Relaxed structures: BiSb3S4Te2

In BiSb3S4Te2, a fraction x of the Te atoms was replaced by Se. Every composition used one cell of 10 atoms with 2 of these sites, and the atoms and the lattice relaxed.

BiSb3S4Te2 (Cm), relaxed in optPBE-vdW (VASP):
{"group": "Cm", "cell": {"a": 19.669, "b": 4.116, "c": 7.164, "beta": 96.99}, "sites": [["Bi", "2a", 0.1775, 0, 0.3947], ["S", "2a", 0.0883, 0.5, 0.2083], ["S", "2a", 0.0889, 0, 0.6873], ["S", "2a", 0.2507, 0, 0.0671], ["S", "2a", 0.2524, 0.5, 0.6025], ["Sb", "2a", 0.1817, 0.5, 0.8876], ["Sb", "2a", 0.4931, 0.5, 0.9985], ["Sb", "2a", 0.4998, 0, 0.4982], ["Te", "2a", 0.4036, 0, 0.8001], ["Te", "2a", 0.4044, 0.5, 0.3025]]}

BiSb3S4TeSe (Cm), relaxed in rVV10 (our DFT code):
{"group": "Cm", "cell": {"a": 19.225, "b": 4.095, "c": 7.108, "beta": 97.35}, "sites": [["Bi", "2a", 0.1793, 0, 0.3949], ["S", "2a", 0.0868, 0, 0.6882], ["S", "2a", 0.0881, 0.5, 0.2054], ["S", "2a", 0.2565, 0, 0.0737], ["S", "2a", 0.2573, 0.5, 0.6035], ["Sb", "2a", 0.1845, 0.5, 0.8915], ["Sb", "2a", 0.4876, 0.5, 0.9996], ["Sb", "2a", 0.4952, 0, 0.4927], ["Se", "2a", 0.4092, 0.5, 0.3], ["Te", "2a", 0.3959, 0, 0.7971]]}

BiSb3S4TeSe (Cm), relaxed in optPBE-vdW (VASP):
{"group": "Cm", "cell": {"a": 19.71, "b": 4.074, "c": 7.094, "beta": 97.22}, "sites": [["Bi", "2a", 0.1768, 0, 0.3962], ["S", "2a", 0.0867, 0, 0.6855], ["S", "2a", 0.0872, 0.5, 0.2083], ["S", "2a", 0.2518, 0, 0.071], ["S", "2a", 0.2528, 0.5, 0.6048], ["Sb", "2a", 0.1823, 0.5, 0.8904], ["Sb", "2a", 0.4895, 0.5, 0.9996], ["Sb", "2a", 0.4988, 0, 0.4925], ["Se", "2a", 0.4145, 0.5, 0.3002], ["Te", "2a", 0.4, 0, 0.7982]]}

BiSb3S4TeSe (Cm), relaxed in HSE06+D3(BJ) (our DFT code):
{"group": "Cm", "cell": {"a": 18.692, "b": 3.957, "c": 6.896, "beta": 97.24}, "sites": [["Bi", "2a", 0.1789, 0, 0.3959], ["S", "2a", 0.0867, 0, 0.6867], ["S", "2a", 0.0873, 0.5, 0.2068], ["S", "2a", 0.2562, 0, 0.0708], ["S", "2a", 0.2574, 0.5, 0.6066], ["Sb", "2a", 0.1837, 0.5, 0.891], ["Sb", "2a", 0.4883, 0.5, 0.9994], ["Sb", "2a", 0.496, 0, 0.4925], ["Se", "2a", 0.4097, 0.5, 0.2994], ["Te", "2a", 0.3962, 0, 0.7977]]}

BiSb3S4Se2 (Cm), relaxed in r2SCAN+D3(BJ) (our DFT code):
{"group": "Cm", "cell": {"a": 18.983, "b": 3.952, "c": 7.005, "beta": 96.88}, "sites": [["Bi", "2a", 0.1781, 0, 0.3994], ["S", "2a", 0.0843, 0.5, 0.2159], ["S", "2a", 0.0859, 0, 0.6788], ["S", "2a", 0.2554, 0, 0.0665], ["S", "2a", 0.257, 0.5, 0.6107], ["Sb", "2a", 0.1851, 0.5, 0.8898], ["Sb", "2a", 0.4832, 0.5, 0.9939], ["Sb", "2a", 0.4966, 0, 0.4892], ["Se", "2a", 0.4059, 0, 0.8078], ["Se", "2a", 0.4089, 0.5, 0.2949]]}

BiSb3S4Se2 (Cm), relaxed in rVV10 (our DFT code):
{"group": "Cm", "cell": {"a": 18.829, "b": 4.048, "c": 7.045, "beta": 97.15}, "sites": [["Bi", "2a", 0.1811, 0, 0.3954], ["S", "2a", 0.085, 0.5, 0.204], ["S", "2a", 0.0857, 0, 0.6889], ["S", "2a", 0.2606, 0, 0.0731], ["S", "2a", 0.2616, 0.5, 0.603], ["Sb", "2a", 0.1865, 0.5, 0.8906], ["Sb", "2a", 0.4842, 0.5, 0.9957], ["Sb", "2a", 0.4908, 0, 0.4945], ["Se", "2a", 0.4023, 0, 0.8025], ["Se", "2a", 0.4026, 0.5, 0.2991]]}

BiSb3S4Se2 (Cm), relaxed in optPBE-vdW (VASP):
{"group": "Cm", "cell": {"a": 19.323, "b": 4.027, "c": 7.031, "beta": 96.93}, "sites": [["Bi", "2a", 0.3217, 0.5, 0.6041], ["S", "2a", 0.2433, 0, 0.3969], ["S", "2a", 0.2443, 0.5, 0.9299], ["S", "2a", 0.4143, 0.5, 0.3137], ["S", "2a", 0.4155, 0, 0.7933], ["Sb", "2a", 0.0054, 0.5, 0.5059], ["Sb", "2a", 0.014, 0, 0.0035], ["Sb", "2a", 0.3159, 0, 0.1105], ["Se", "2a", 0.0919, 0, 0.7004], ["Se", "2a", 0.0932, 0.5, 0.1951]]}

BiSb3S4Se2 (Cm), relaxed in HSE06+D3(BJ) (our DFT code):
{"group": "Cm", "cell": {"a": 18.363, "b": 3.91, "c": 6.857, "beta": 97.0}, "sites": [["Bi", "2a", 0.1803, 0, 0.3972], ["S", "2a", 0.0843, 0.5, 0.2076], ["S", "2a", 0.0856, 0, 0.6855], ["S", "2a", 0.2598, 0, 0.0695], ["S", "2a", 0.2612, 0.5, 0.6076], ["Sb", "2a", 0.1858, 0.5, 0.8906], ["Sb", "2a", 0.484, 0.5, 0.995], ["Sb", "2a", 0.4926, 0, 0.4924], ["Se", "2a", 0.403, 0, 0.804], ["Se", "2a", 0.4038, 0.5, 0.2972]]}
